Relaxed structures from a DFT study of these cases:
- a single Ru adatom on Si(111), with one H on each top Si atom
- a 2-atom Ru cluster on Si(111), with one H on each top Si atom
- a 3-atom Ru cluster on Si(111), with one H on each top Si atom

They can include metastable forms and reference structures, such as a clean host or a free molecule. Learned potentials proposed many of the starting structures, and made any amorphous part.

A slab (H18RuSi54, net moment 2 μB), relaxed in r2SCAN+rVV10 with the first 27 atoms held:
73
Lattice="11.531 0 0 -5.7655 9.9861 0 0 0 28.5" pbc="T T F"
H 1.922 1.11 2
H 5.766 1.11 2
H 9.609 1.11 2
H 0 4.438 2
H 3.844 4.438 2
H 7.687 4.438 2
H -1.922 7.767 2
H 1.922 7.767 2
H 5.766 7.767 2
Si 1.922 1.11 3.496
Si 5.766 1.11 3.496
Si 9.609 1.11 3.496
Si 0 4.438 3.496
Si 3.844 4.438 3.496
Si 7.687 4.438 3.496
Si -1.922 7.767 3.496
Si 1.922 7.767 3.496
Si 5.766 7.767 3.496
Si 0 0 4.28
Si 3.844 0 4.28
Si 7.687 0 4.28
Si -1.922 3.329 4.28
Si 1.922 3.329 4.28
Si 5.766 3.329 4.28
Si -3.844 6.657 4.28
Si 0 6.657 4.28
Si 3.844 6.657 4.28
Si 7.683 0.003 6.637
Si 1.919 3.33 6.617
Si 5.768 3.336 6.631
Si 9.598 3.338 6.631
Si -0.013 6.662 6.631
Si 3.849 6.663 6.63
Si -1.927 9.98 6.631
Si 5.763 9.979 6.63
Si 7.685 6.659 6.656
Si -0.009 2.22 7.374
Si 3.842 2.22 7.381
Si 7.681 2.223 7.434
Si 1.917 5.556 7.373
Si -0.007 8.88 7.434
Si 3.836 8.881 7.435
Si -1.923 5.548 7.465
Si 5.754 5.548 7.46
Si -3.85 8.886 7.459
Si -0.024 2.217 9.694
Si 3.848 2.216 9.708
Si 1.912 5.57 9.694
Si 7.678 2.215 9.793
Si -1.958 5.569 9.847
Si 5.784 5.568 9.839
Si -3.852 8.851 9.838
Si -0.001 8.887 9.793
Si 3.825 8.887 9.793
Si 1.903 1.103 10.461
Si 9.614 1.127 10.55
Si -0.023 4.452 10.452
Si 3.84 4.458 10.461
Si 1.909 7.754 10.55
Si 5.739 1.125 10.556
Si 7.675 4.419 10.601
Si -1.911 7.788 10.601
Si 5.735 7.785 10.592
Ru 1.919 3.333 11.15
H 9.642 1.146 12.044
H 1.91 1.614 12.014
H 0.432 4.191 12.003
H 3.393 4.193 12.015
H 1.906 7.72 12.044
H 5.712 1.141 12.05
H 7.669 4.407 12.096
H -1.905 7.798 12.095
H 5.722 7.793 12.087

A slab (H18RuSi54, net moment 2 μB), relaxed in r2SCAN+rVV10 with the first 27 atoms held:
73
Lattice="11.531 0 0 -5.7655 9.9861 0 0 0 28.5" pbc="T T F"
H 1.922 1.11 2
H 5.766 1.11 2
H 9.609 1.11 2
H 0 4.438 2
H 3.844 4.438 2
H 7.687 4.438 2
H -1.922 7.767 2
H 1.922 7.767 2
H 5.766 7.767 2
Si 1.922 1.11 3.496
Si 5.766 1.11 3.496
Si 9.609 1.11 3.496
Si 0 4.438 3.496
Si 3.844 4.438 3.496
Si 7.687 4.438 3.496
Si -1.922 7.767 3.496
Si 1.922 7.767 3.496
Si 5.766 7.767 3.496
Si 0 0 4.28
Si 3.844 0 4.28
Si 7.687 0 4.28
Si -1.922 3.329 4.28
Si 1.922 3.329 4.28
Si 5.766 3.329 4.28
Si -3.844 6.657 4.28
Si 0 6.657 4.28
Si 3.844 6.657 4.28
Si 3.84 0.005 6.637
Si 11.529 0.001 6.629
Si 1.911 3.328 6.643
Si 5.766 3.33 6.643
Si 9.605 3.324 6.623
Si 3.843 6.648 6.645
Si 0.011 6.668 6.625
Si 7.67 6.668 6.626
Si 1.919 9.984 6.627
Si -1.926 5.562 7.341
Si -0.016 2.214 7.429
Si 3.837 2.226 7.435
Si 7.689 2.213 7.418
Si -3.85 8.885 7.433
Si -0.006 8.885 7.433
Si 3.839 8.877 7.412
Si 1.912 5.546 7.453
Si 5.767 5.546 7.463
Si -1.926 5.593 9.65
Si -0.014 2.215 9.778
Si 3.832 2.221 9.793
Si 7.674 2.219 9.76
Si 1.953 5.587 9.831
Si 5.722 5.59 9.845
Si -3.847 8.895 9.792
Si -0.016 8.895 9.791
Si 3.836 8.88 9.761
Si 0 4.49 10.43
Si 7.671 4.485 10.417
Si -1.934 7.761 10.54
Si 1.902 1.128 10.572
Si 5.759 1.128 10.564
Si 9.582 1.077 10.585
Si 3.833 4.425 10.601
Si 1.915 7.81 10.565
Si 5.754 7.815 10.576
Ru -1.922 3.442 11.175
H -0.489 4.332 12.001
H 8.172 4.323 11.99
H -1.937 7.699 12.033
H 9.572 0.963 12.1
H 1.908 1.124 12.068
H 5.757 1.131 12.06
H 3.825 4.417 12.095
H 1.931 7.828 12.06
H 5.732 7.84 12.071

A slab (H18RuSi54), relaxed in r2SCAN+rVV10 with the first 27 atoms held:
73
Lattice="11.531 0 0 -5.7655 9.9861 0 0 0 28.5" pbc="T T F"
H 1.922 1.11 2
H 5.766 1.11 2
H 9.609 1.11 2
H 0 4.438 2
H 3.844 4.438 2
H 7.687 4.438 2
H -1.922 7.767 2
H 1.922 7.767 2
H 5.766 7.767 2
Si 1.922 1.11 3.496
Si 5.766 1.11 3.496
Si 9.609 1.11 3.496
Si 0 4.438 3.496
Si 3.844 4.438 3.496
Si 7.687 4.438 3.496
Si -1.922 7.767 3.496
Si 1.922 7.767 3.496
Si 5.766 7.767 3.496
Si 0 0 4.28
Si 3.844 0 4.28
Si 7.687 0 4.28
Si -1.922 3.329 4.28
Si 1.922 3.329 4.28
Si 5.766 3.329 4.28
Si -3.844 6.657 4.28
Si 0 6.657 4.28
Si 3.844 6.657 4.28
Si 3.842 0.02 6.648
Si -1.898 3.336 6.614
Si 1.918 3.333 6.617
Si 5.758 3.333 6.624
Si 7.67 6.649 6.648
Si -0.024 6.671 6.644
Si 3.838 6.659 6.617
Si -5.759 9.982 6.632
Si 1.927 9.962 6.614
Si 7.705 2.209 7.296
Si 0.009 2.214 7.419
Si 3.834 2.248 7.437
Si 5.735 5.542 7.437
Si 1.912 5.553 7.37
Si -3.838 8.873 7.428
Si 3.852 8.872 7.419
Si -1.938 5.54 7.453
Si -0.002 8.895 7.453
Si 7.732 2.192 9.589
Si 2.002 5.502 9.695
Si 0.008 2.205 9.774
Si 3.83 2.209 9.791
Si -1.847 5.544 9.837
Si 5.768 5.565 9.792
Si 0.04 8.814 9.836
Si -3.836 8.872 9.782
Si 3.86 8.877 9.774
Si 5.787 1.087 10.382
Si 7.717 4.431 10.382
Si 9.59 1.121 10.508
Si 0.088 4.422 10.53
Si 1.98 7.699 10.53
Si 1.921 1.1 10.564
Si -1.925 7.769 10.579
Si 5.773 7.774 10.565
Si 3.805 4.461 10.797
Ru 5.866 3.27 11.081
H 9.514 1.165 11.999
H 0.133 4.436 12.025
H 1.99 7.653 12.024
H 1.901 1.094 12.059
H -1.937 7.776 12.073
H 5.768 7.794 12.059
H 3.248 4.781 12.15
H 6.714 2.783 12.349
H 5.241 3.634 12.498

A slab (H18RuSi54), relaxed in PBEsol with the first 27 atoms held:
73
Lattice="11.531 0 0 -5.7655 9.9861 0 0 0 28.5" pbc="T T F"
H 1.922 1.11 2
H 5.766 1.11 2
H 9.609 1.11 2
H 0 4.438 2
H 3.844 4.438 2
H 7.687 4.438 2
H -1.922 7.767 2
H 1.922 7.767 2
H 5.766 7.767 2
Si 1.922 1.11 3.496
Si 5.766 1.11 3.496
Si 9.609 1.11 3.496
Si 0 4.438 3.496
Si 3.844 4.438 3.496
Si 7.687 4.438 3.496
Si -1.922 7.767 3.496
Si 1.922 7.767 3.496
Si 5.766 7.767 3.496
Si 0 0 4.28
Si 3.844 0 4.28
Si 7.687 0 4.28
Si -1.922 3.329 4.28
Si 1.922 3.329 4.28
Si 5.766 3.329 4.28
Si -3.844 6.657 4.28
Si 0 6.657 4.28
Si 3.844 6.657 4.28
Si 3.842 0.022 6.645
Si -1.895 3.336 6.612
Si 1.916 3.334 6.613
Si 5.758 3.333 6.621
Si 7.668 6.648 6.645
Si -0.028 6.673 6.643
Si 3.837 6.66 6.613
Si -5.758 9.982 6.629
Si 1.928 9.959 6.612
Si 7.707 2.208 7.283
Si 0.009 2.213 7.415
Si 3.832 2.25 7.429
Si 5.733 5.543 7.429
Si 1.911 5.554 7.362
Si -3.837 8.873 7.421
Si 3.853 8.871 7.415
Si -1.942 5.539 7.451
Si -0.002 8.898 7.452
Si 7.729 2.194 9.575
Si 2.019 5.492 9.688
Si 0.007 2.202 9.768
Si 3.83 2.212 9.776
Si -1.834 5.545 9.831
Si 5.765 5.563 9.777
Si 0.046 8.802 9.832
Si -3.836 8.872 9.772
Si 3.862 8.879 9.768
Si 5.782 1.079 10.355
Si 7.723 4.439 10.353
Si 9.585 1.123 10.499
Si 0.101 4.418 10.521
Si 1.99 7.689 10.521
Si 1.923 1.1 10.553
Si -1.927 7.77 10.569
Si 5.774 7.771 10.553
Si 3.807 4.459 10.815
Ru 5.854 3.278 11.03
H 9.507 1.169 12.002
H 0.143 4.434 12.027
H 1.998 7.644 12.028
H 1.905 1.093 12.059
H -1.937 7.776 12.075
H 5.772 7.79 12.059
H 3.235 4.789 12.175
H 6.689 2.8 12.319
H 5.247 3.627 12.468

A slab (H18RuSi54), relaxed in rev-vdW-DF2 with the first 27 atoms held:
73
Lattice="11.531 0 0 -5.7655 9.9861 0 0 0 28.5" pbc="T T F"
H 1.922 1.11 2
H 5.766 1.11 2
H 9.609 1.11 2
H 0 4.438 2
H 3.844 4.438 2
H 7.687 4.438 2
H -1.922 7.767 2
H 1.922 7.767 2
H 5.766 7.767 2
Si 1.922 1.11 3.496
Si 5.766 1.11 3.496
Si 9.609 1.11 3.496
Si 0 4.438 3.496
Si 3.844 4.438 3.496
Si 7.687 4.438 3.496
Si -1.922 7.767 3.496
Si 1.922 7.767 3.496
Si 5.766 7.767 3.496
Si 0 0 4.28
Si 3.844 0 4.28
Si 7.687 0 4.28
Si -1.922 3.329 4.28
Si 1.922 3.329 4.28
Si 5.766 3.329 4.28
Si -3.844 6.657 4.28
Si 0 6.657 4.28
Si 3.844 6.657 4.28
Si -1.897 3.336 6.622
Si 1.917 3.332 6.625
Si 5.758 3.333 6.632
Si 3.838 6.659 6.625
Si -5.759 9.982 6.64
Si 1.928 9.961 6.622
Si 3.842 0.021 6.657
Si 7.668 6.648 6.657
Si -0.025 6.672 6.651
Si 7.704 2.209 7.309
Si 0.009 2.214 7.436
Si 1.912 5.554 7.384
Si -3.838 8.873 7.444
Si 3.853 8.871 7.436
Si 3.835 2.25 7.455
Si -1.939 5.54 7.469
Si 5.734 5.54 7.456
Si -0.002 8.895 7.469
Si 7.727 2.196 9.608
Si 2.006 5.499 9.716
Si 0.006 2.204 9.799
Si 3.832 2.209 9.817
Si 5.768 5.562 9.817
Si -3.837 8.873 9.806
Si 3.86 8.879 9.799
Si -1.839 5.547 9.858
Si 0.042 8.805 9.859
Si 5.785 1.078 10.421
Si 7.725 4.437 10.422
Si 9.584 1.124 10.538
Si 1.92 1.1 10.597
Si 0.092 4.421 10.561
Si 1.983 7.696 10.562
Si -1.927 7.77 10.611
Si 5.773 7.773 10.597
Si 3.8 4.463 10.838
Ru 5.866 3.27 11.13
H 9.508 1.168 12.04
H 1.9 1.094 12.101
H 0.133 4.436 12.066
H 1.99 7.653 12.066
H -1.938 7.776 12.116
H 5.768 7.792 12.101
H 3.234 4.79 12.198
H 6.736 2.77 12.398
H 5.242 3.625 12.568

A slab (H18Ru2Si54), relaxed in r2SCAN+rVV10 with the first 27 atoms held:
74
Lattice="11.531 0 0 -5.7655 9.9861 0 0 0 28.5" pbc="T T F"
H 1.922 1.11 2
H 5.766 1.11 2
H 9.609 1.11 2
H 0 4.438 2
H 3.844 4.438 2
H 7.687 4.438 2
H -1.922 7.767 2
H 1.922 7.767 2
H 5.766 7.767 2
Si 1.922 1.11 3.496
Si 5.766 1.11 3.496
Si 9.609 1.11 3.496
Si 0 4.438 3.496
Si 3.844 4.438 3.496
Si 7.687 4.438 3.496
Si -1.922 7.767 3.496
Si 1.922 7.767 3.496
Si 5.766 7.767 3.496
Si 0 0 4.28
Si 3.844 0 4.28
Si 7.687 0 4.28
Si -1.922 3.329 4.28
Si 1.922 3.329 4.28
Si 5.766 3.329 4.28
Si -3.844 6.657 4.28
Si 0 6.657 4.28
Si 3.844 6.657 4.28
Si 7.696 0.009 6.635
Si 1.971 3.342 6.618
Si 5.787 3.306 6.637
Si 9.59 3.346 6.617
Si -0.011 6.648 6.64
Si 7.681 6.647 6.61
Si 3.809 6.671 6.647
Si 5.769 9.941 6.625
Si -1.898 9.972 6.629
Si 0.023 2.211 7.256
Si 3.867 2.194 7.433
Si 5.747 5.541 7.355
Si -1.944 5.558 7.444
Si -3.819 8.858 7.393
Si 0.022 8.868 7.43
Si 7.715 2.209 7.482
Si 1.893 5.534 7.468
Si 3.839 8.898 7.465
Si -0.156 2.694 9.49
Si 5.668 5.556 9.674
Si -3.827 8.787 9.734
Si 3.924 2.181 9.796
Si 1.844 5.481 9.839
Si -2.045 5.558 9.792
Si 0.054 8.87 9.783
Si 3.835 8.979 9.825
Si 7.827 2.248 9.867
Si 2.004 0.995 10.509
Si 3.816 4.411 10.522
Si 1.964 7.736 10.532
Si 5.736 7.759 10.497
Si 5.89 1.101 10.567
Si -1.861 7.751 10.554
Si 7.525 4.575 10.652
Ru -1.848 3.399 10.777
Si 9.737 0.958 11.226
Si 0.273 4.41 11.252
Ru 0.368 2.032 11.588
H 3.921 4.45 12.013
H 1.936 7.741 12.028
H 5.784 7.708 11.99
H -1.91 7.8 12.047
H 1.542 0.819 12.133
H 5.806 1.085 12.059
H 1.435 3.295 12.058
H 7.343 4.77 12.128
H 8.865 0.38 12.311

A slab (H18Ru2Si54, net moment 2 μB), relaxed in r2SCAN+rVV10 with the first 27 atoms held:
74
Lattice="11.531 0 0 -5.7655 9.9861 0 0 0 28.5" pbc="T T F"
H 1.922 1.11 2
H 5.766 1.11 2
H 9.609 1.11 2
H 0 4.438 2
H 3.844 4.438 2
H 7.687 4.438 2
H -1.922 7.767 2
H 1.922 7.767 2
H 5.766 7.767 2
Si 1.922 1.11 3.496
Si 5.766 1.11 3.496
Si 9.609 1.11 3.496
Si 0 4.438 3.496
Si 3.844 4.438 3.496
Si 7.687 4.438 3.496
Si -1.922 7.767 3.496
Si 1.922 7.767 3.496
Si 5.766 7.767 3.496
Si 0 0 4.28
Si 3.844 0 4.28
Si 7.687 0 4.28
Si -1.922 3.329 4.28
Si 1.922 3.329 4.28
Si 5.766 3.329 4.28
Si -3.844 6.657 4.28
Si 0 6.657 4.28
Si 3.844 6.657 4.28
Si 3.847 0.018 6.643
Si -1.882 3.336 6.628
Si 1.927 3.33 6.613
Si 5.756 3.336 6.615
Si 7.677 6.649 6.64
Si 3.851 6.656 6.615
Si 1.937 9.949 6.62
Si -5.745 9.975 6.631
Si -0.037 6.68 6.655
Si 7.709 2.204 7.29
Si 0.031 2.205 7.413
Si 3.843 2.243 7.445
Si 5.754 5.539 7.439
Si 1.912 5.558 7.354
Si -3.824 8.867 7.429
Si 3.87 8.863 7.419
Si -1.952 5.532 7.47
Si 0.001 8.913 7.468
Si 7.451 2.165 9.552
Si 1.878 5.584 9.674
Si 0.094 2.205 9.761
Si 3.845 2.331 9.805
Si -1.972 5.482 9.848
Si 5.713 5.485 9.794
Si -3.792 8.85 9.782
Si 3.91 8.825 9.77
Si 0.031 8.947 9.844
Si 9.688 1.086 10.421
Si 0.023 4.422 10.516
Si 1.953 7.771 10.517
Si 2.02 1.083 10.561
Si -1.878 7.739 10.559
Si 5.841 7.698 10.555
Si 3.7 4.557 10.704
Ru 5.801 3.303 10.789
Si 5.956 0.973 11.098
Si 7.891 4.292 11.069
Ru 8.143 2.014 11.764
H 0.104 4.436 12.008
H 1.973 7.687 12.01
H 5.817 7.739 12.049
H 7.265 0.524 12.067
H 1.964 1.086 12.055
H 9.038 3.417 12.091
H -1.912 7.765 12.054
H 3.399 4.741 12.16
H 9.548 1.206 12.256

A slab (H18Ru2Si54), relaxed in PBEsol with the first 27 atoms held:
74
Lattice="11.531 0 0 -5.7655 9.9861 0 0 0 28.5" pbc="T T F"
H 1.922 1.11 2
H 5.766 1.11 2
H 9.609 1.11 2
H 0 4.438 2
H 3.844 4.438 2
H 7.687 4.438 2
H -1.922 7.767 2
H 1.922 7.767 2
H 5.766 7.767 2
Si 1.922 1.11 3.496
Si 5.766 1.11 3.496
Si 9.609 1.11 3.496
Si 0 4.438 3.496
Si 3.844 4.438 3.496
Si 7.687 4.438 3.496
Si -1.922 7.767 3.496
Si 1.922 7.767 3.496
Si 5.766 7.767 3.496
Si 0 0 4.28
Si 3.844 0 4.28
Si 7.687 0 4.28
Si -1.922 3.329 4.28
Si 1.922 3.329 4.28
Si 5.766 3.329 4.28
Si -3.844 6.657 4.28
Si 0 6.657 4.28
Si 3.844 6.657 4.28
Si 7.697 0.009 6.632
Si 1.975 3.344 6.616
Si 5.787 3.306 6.632
Si 9.587 3.348 6.615
Si -0.012 6.648 6.634
Si 7.681 6.643 6.609
Si 3.808 6.669 6.644
Si 5.771 9.928 6.623
Si -1.895 9.97 6.626
Si 0.024 2.205 7.232
Si 3.869 2.192 7.427
Si 5.745 5.539 7.353
Si -1.942 5.559 7.443
Si -3.814 8.854 7.39
Si 0.025 8.867 7.425
Si 7.713 2.211 7.479
Si 1.891 5.535 7.463
Si 3.836 8.895 7.463
Si -0.165 2.697 9.464
Si 5.657 5.546 9.672
Si -3.822 8.773 9.731
Si 3.927 2.177 9.787
Si 1.823 5.479 9.828
Si -2.017 5.556 9.786
Si 0.061 8.876 9.774
Si 3.833 8.989 9.82
Si 7.832 2.253 9.857
Si 2.002 0.993 10.485
Si 3.794 4.403 10.513
Si 1.967 7.734 10.518
Si -1.846 7.751 10.546
Si 5.731 7.755 10.485
Si 5.899 1.108 10.554
Si 7.54 4.604 10.646
Ru -1.858 3.391 10.774
Si 9.734 0.965 11.226
Si 0.255 4.409 11.254
Ru 0.366 2.036 11.564
H 1.494 3.24 12.004
H 3.896 4.441 12.016
H 1.934 7.739 12.026
H 5.782 7.706 11.991
H 1.461 0.787 12.123
H 5.81 1.088 12.058
H 7.356 4.812 12.132
H -1.897 7.8 12.05
H 8.834 0.366 12.296

A slab (H18Ru2Si54), relaxed in rev-vdW-DF2 with the first 27 atoms held:
74
Lattice="11.531 0 0 -5.7655 9.9861 0 0 0 28.5" pbc="T T F"
H 1.922 1.11 2
H 5.766 1.11 2
H 9.609 1.11 2
H 0 4.438 2
H 3.844 4.438 2
H 7.687 4.438 2
H -1.922 7.767 2
H 1.922 7.767 2
H 5.766 7.767 2
Si 1.922 1.11 3.496
Si 5.766 1.11 3.496
Si 9.609 1.11 3.496
Si 0 4.438 3.496
Si 3.844 4.438 3.496
Si 7.687 4.438 3.496
Si -1.922 7.767 3.496
Si 1.922 7.767 3.496
Si 5.766 7.767 3.496
Si 0 0 4.28
Si 3.844 0 4.28
Si 7.687 0 4.28
Si -1.922 3.329 4.28
Si 1.922 3.329 4.28
Si 5.766 3.329 4.28
Si -3.844 6.657 4.28
Si 0 6.657 4.28
Si 3.844 6.657 4.28
Si 7.695 0.009 6.644
Si 1.976 3.343 6.624
Si 5.788 3.304 6.643
Si 9.59 3.347 6.627
Si -0.014 6.645 6.647
Si 7.679 6.645 6.616
Si 5.769 9.94 6.638
Si -1.897 9.97 6.637
Si 3.806 6.672 6.657
Si 0.028 2.216 7.278
Si 3.87 2.192 7.448
Si 5.744 5.54 7.369
Si -3.818 8.855 7.407
Si 0.023 8.865 7.447
Si 7.715 2.211 7.503
Si 1.89 5.531 7.486
Si -1.948 5.558 7.462
Si 3.837 8.899 7.486
Si -0.143 2.712 9.527
Si 5.658 5.549 9.694
Si 3.93 2.176 9.819
Si -2.038 5.554 9.817
Si -3.829 8.774 9.754
Si 0.057 8.866 9.807
Si 7.829 2.247 9.894
Si 1.821 5.461 9.868
Si 3.83 8.981 9.855
Si 2.017 0.981 10.539
Si 5.731 7.752 10.525
Si 5.895 1.097 10.599
Si 3.805 4.404 10.553
Si -1.857 7.748 10.586
Si 1.962 7.721 10.56
Si 7.522 4.588 10.689
Ru -1.848 3.394 10.829
Si 9.732 0.946 11.287
Si 0.264 4.421 11.366
Ru 0.378 2.024 11.635
H 5.784 7.697 12.03
H 5.807 1.081 12.102
H 1.49 3.255 12.093
H 3.92 4.444 12.053
H 1.93 7.725 12.066
H -1.909 7.796 12.089
H 1.552 0.786 12.174
H 7.326 4.796 12.173
H 8.832 0.357 12.358

A slab (H18Ru3Si54), relaxed in r2SCAN+rVV10 with the first 27 atoms held:
75
Lattice="11.531 0 0 -5.7655 9.9861 0 0 0 28.5" pbc="T T F"
H 1.922 1.11 2
H 5.766 1.11 2
H 9.609 1.11 2
H 0 4.438 2
H 3.844 4.438 2
H 7.687 4.438 2
H -1.922 7.767 2
H 1.922 7.767 2
H 5.766 7.767 2
Si 1.922 1.11 3.496
Si 5.766 1.11 3.496
Si 9.609 1.11 3.496
Si 0 4.438 3.496
Si 3.844 4.438 3.496
Si 7.687 4.438 3.496
Si -1.922 7.767 3.496
Si 1.922 7.767 3.496
Si 5.766 7.767 3.496
Si 0 0 4.28
Si 3.844 0 4.28
Si 7.687 0 4.28
Si -1.922 3.329 4.28
Si 1.922 3.329 4.28
Si 5.766 3.329 4.28
Si -3.844 6.657 4.28
Si 0 6.657 4.28
Si 3.844 6.657 4.28
Si 3.835 0.017 6.631
Si 7.696 0.017 6.631
Si 1.956 3.31 6.639
Si 5.766 3.336 6.593
Si 9.575 3.31 6.639
Si 0 6.65 6.645
Si 3.853 6.654 6.621
Si 7.679 6.654 6.621
Si 5.766 9.959 6.64
Si 0 2.216 7.345
Si -1.935 5.541 7.393
Si 1.935 5.541 7.393
Si 5.766 5.544 7.418
Si -3.832 8.854 7.434
Si 0 8.893 7.39
Si 3.832 8.854 7.434
Si 3.898 2.222 7.459
Si 7.634 2.222 7.459
Si 0 2.332 9.663
Si -1.972 5.509 9.735
Si 1.972 5.51 9.735
Si 0 9.401 9.701
Si 4.471 2.152 9.772
Si 7.063 2.152 9.773
Si 5.766 5.557 9.773
Si -3.912 8.859 9.794
Si 3.911 8.859 9.795
Si 3.909 4.353 10.511
Si 7.622 4.353 10.511
Si 0 4.504 10.502
Si 1.746 1.086 10.562
Si 9.787 1.085 10.565
Si 5.765 7.72 10.608
Si -1.931 7.686 10.689
Si 1.93 7.686 10.69
Ru 3.851 0.111 10.845
Ru 7.681 0.111 10.847
Ru -0.001 8.195 11.77
H 0.001 4.412 11.992
H 3.873 4.425 12.007
H 7.659 4.425 12.007
Si 5.764 0.568 12.058
H 1.556 0.979 12.065
H 9.987 0.981 12.066
H 5.765 7.728 12.102
H -1.303 7.089 12.225
H 1.301 7.087 12.224
H 5.764 1.295 13.371

A slab (H18Ru3Si54), relaxed in PBEsol with the first 27 atoms held:
75
Lattice="11.531 0 0 -5.7655 9.9861 0 0 0 28.5" pbc="T T F"
H 1.922 1.11 2
H 5.766 1.11 2
H 9.609 1.11 2
H 0 4.438 2
H 3.844 4.438 2
H 7.687 4.438 2
H -1.922 7.767 2
H 1.922 7.767 2
H 5.766 7.767 2
Si 1.922 1.11 3.496
Si 5.766 1.11 3.496
Si 9.609 1.11 3.496
Si 0 4.438 3.496
Si 3.844 4.438 3.496
Si 7.687 4.438 3.496
Si -1.922 7.767 3.496
Si 1.922 7.767 3.496
Si 5.766 7.767 3.496
Si 0 0 4.28
Si 3.844 0 4.28
Si 7.687 0 4.28
Si -1.922 3.329 4.28
Si 1.922 3.329 4.28
Si 5.766 3.329 4.28
Si -3.844 6.657 4.28
Si 0 6.657 4.28
Si 3.844 6.657 4.28
Si 3.832 0.02 6.627
Si 7.699 0.02 6.628
Si 1.958 3.309 6.635
Si 5.766 3.334 6.593
Si 9.573 3.308 6.635
Si 0 6.649 6.643
Si 3.855 6.654 6.617
Si 7.676 6.653 6.617
Si 5.766 9.958 6.636
Si 0 2.217 7.336
Si -1.937 5.54 7.384
Si 1.937 5.54 7.384
Si 5.765 5.541 7.416
Si -3.832 8.854 7.428
Si 0 8.896 7.379
Si 3.832 8.854 7.428
Si 3.898 2.221 7.46
Si 7.634 2.221 7.461
Si -0.001 2.355 9.652
Si -1.982 5.508 9.725
Si 1.982 5.508 9.725
Si 0 9.429 9.682
Si 4.472 2.132 9.768
Si 7.059 2.132 9.769
Si 5.766 5.552 9.768
Si -3.915 8.87 9.782
Si 3.915 8.871 9.783
Si 1.751 1.103 10.539
Si 9.781 1.103 10.542
Si 3.911 4.338 10.497
Si 7.62 4.338 10.497
Si 0 4.527 10.494
Si 5.765 7.722 10.597
Si -1.931 7.688 10.664
Si 1.93 7.688 10.665
Ru 3.843 0.104 10.835
Ru 7.687 0.103 10.836
Ru -0.001 8.189 11.748
H 0 4.427 11.994
H 3.871 4.414 12.004
H 7.66 4.415 12.004
Si 5.765 0.558 12.055
H 1.577 0.988 12.056
H 9.964 0.989 12.058
H 5.766 7.734 12.102
H -1.214 7.037 12.208
H 1.212 7.037 12.208
H 5.764 1.291 13.379

A slab (H18Ru3Si54), relaxed in rev-vdW-DF2 with the first 27 atoms held:
75
Lattice="11.531 0 0 -5.7655 9.9861 0 0 0 28.5" pbc="T T F"
H 1.922 1.11 2
H 5.766 1.11 2
H 9.609 1.11 2
H 0 4.438 2
H 3.844 4.438 2
H 7.687 4.438 2
H -1.922 7.767 2
H 1.922 7.767 2
H 5.766 7.767 2
Si 1.922 1.11 3.496
Si 5.766 1.11 3.496
Si 9.609 1.11 3.496
Si 0 4.438 3.496
Si 3.844 4.438 3.496
Si 7.687 4.438 3.496
Si -1.922 7.767 3.496
Si 1.922 7.767 3.496
Si 5.766 7.767 3.496
Si 0 0 4.28
Si 3.844 0 4.28
Si 7.687 0 4.28
Si -1.922 3.329 4.28
Si 1.922 3.329 4.28
Si 5.766 3.329 4.28
Si -3.844 6.657 4.28
Si 0 6.657 4.28
Si 3.844 6.657 4.28
Si 3.834 0.019 6.639
Si 7.697 0.019 6.639
Si 1.957 3.311 6.646
Si 5.766 3.334 6.602
Si 9.574 3.311 6.646
Si 3.854 6.654 6.629
Si 7.677 6.654 6.629
Si 5.766 9.958 6.647
Si 0 6.649 6.654
Si 0 2.217 7.356
Si -1.937 5.542 7.41
Si 1.936 5.542 7.41
Si 5.766 5.542 7.437
Si 0 8.893 7.407
Si 3.895 2.222 7.478
Si 7.636 2.222 7.478
Si -3.832 8.855 7.452
Si 3.832 8.855 7.452
Si 0 2.341 9.679
Si 0 9.4 9.726
Si 4.473 2.149 9.795
Si 7.058 2.149 9.795
Si -1.974 5.507 9.76
Si 1.974 5.508 9.76
Si 5.766 5.556 9.8
Si -3.915 8.868 9.817
Si 3.916 8.868 9.818
Si 3.908 4.348 10.544
Si 7.623 4.348 10.544
Si 0 4.509 10.535
Si 1.743 1.098 10.601
Si 9.79 1.098 10.603
Si 5.766 7.721 10.642
Si -1.948 7.677 10.736
Si 1.949 7.677 10.737
Ru 3.849 0.116 10.888
Ru 7.682 0.116 10.888
Ru 0 8.188 11.812
H 0 4.403 12.034
Si 5.765 0.566 12.131
H 1.534 0.988 12.111
H 10.005 0.988 12.112
H 3.871 4.419 12.051
H 7.66 4.419 12.051
H 5.766 7.732 12.145
H -1.302 7.073 12.282
H 1.304 7.075 12.283
H 5.766 1.304 13.449
